Relaxed structures: Fm-3m CaO(100) on Cmcm InI(010)

2 cells of CaO(100) on 1 of InI(010), with [010] along [001]; the film is strained by +1.2% and −1.7% in the plane and +0.4% along its normal. The learned potential PET-MAD placed the film on the substrate, for up to three pairs of terminations. DFT then relaxed up to 6 Å on each side of the interface, with the rest of the substrate held and the rest of the film rigid, and the same atoms of each slab alone.

The interface (16 Ca, 8 I, 8 In and 16 O atoms), relaxed in r2SCAN+rVV10:
48
Lattice="4.711 0 0 0 4.8519 0 0 0 56" pbc="T T F"
In 1.186 4.851 6.756
I 3.544 2.431 7.329
I 1.181 0 9.964
In 3.527 2.416 10.544
In 1.178 2.426 13.059
I 3.533 0 13.647
I 1.178 2.426 16.267
In 3.533 0 16.855
In 1.178 0 19.373
I 3.533 2.426 19.961
I 1.178 0 22.581
In 3.533 2.426 23.169
In 1.198 2.402 25.696
I 3.564 4.777 26.283
I 1.24 2.244 28.977
In 3.606 4.34 29.541
Ca 1.352 3.318 32.429
O 3.707 3.33 32.442
O 1.356 0.879 32.524
Ca 3.712 0.92 32.485
Ca 1.357 0.89 34.834
O 3.712 0.897 34.827
O 1.355 3.315 34.812
Ca 3.711 3.324 34.828
O 1.357 0.889 37.221
Ca 3.713 0.889 37.221
Ca 1.357 3.315 37.221
O 3.713 3.315 37.221
Ca 1.357 0.889 39.627
O 3.713 0.889 39.627
O 1.357 3.315 39.627
Ca 3.713 3.315 39.627
O 1.357 0.889 42.032
Ca 3.713 0.889 42.032
Ca 1.357 3.315 42.032
O 3.713 3.315 42.032
Ca 1.357 0.889 44.438
O 3.713 0.889 44.438
O 1.357 3.315 44.438
Ca 3.713 3.315 44.438
O 1.357 0.888 46.822
Ca 3.713 0.89 46.832
Ca 1.357 3.316 46.832
O 3.712 3.314 46.822
Ca 1.358 0.887 49.203
O 3.712 0.886 49.171
O 1.357 3.312 49.171
Ca 3.714 3.313 49.203

The strained slab of Fm-3m CaO(100) alone (16 Ca and 16 O atoms), relaxed in r2SCAN+rVV10:
32
Lattice="4.711 0 0 0 4.8519 0 0 0 30.24" pbc="T T F"
O 1.381 0.806 6.779
Ca 3.737 0.807 6.757
Ca 1.381 3.233 6.757
O 3.737 3.232 6.779
Ca 1.381 0.807 9.121
O 3.737 0.807 9.111
O 1.381 3.233 9.111
Ca 3.737 3.233 9.121
O 1.381 0.808 11.512
Ca 3.737 0.808 11.512
Ca 1.381 3.234 11.512
O 3.737 3.234 11.512
Ca 1.381 0.808 13.917
O 3.737 0.808 13.917
O 1.381 3.234 13.917
Ca 3.737 3.234 13.917
O 1.381 0.808 16.323
Ca 3.737 0.808 16.323
Ca 1.381 3.234 16.323
O 3.737 3.234 16.323
Ca 1.381 0.808 18.729
O 3.737 0.808 18.729
O 1.381 3.234 18.729
Ca 3.737 3.234 18.729
O 1.381 0.807 21.113
Ca 3.737 0.808 21.123
Ca 1.381 3.234 21.123
O 3.736 3.232 21.113
Ca 1.382 0.805 23.493
O 3.736 0.804 23.462
O 1.381 3.23 23.462
Ca 3.737 3.232 23.493
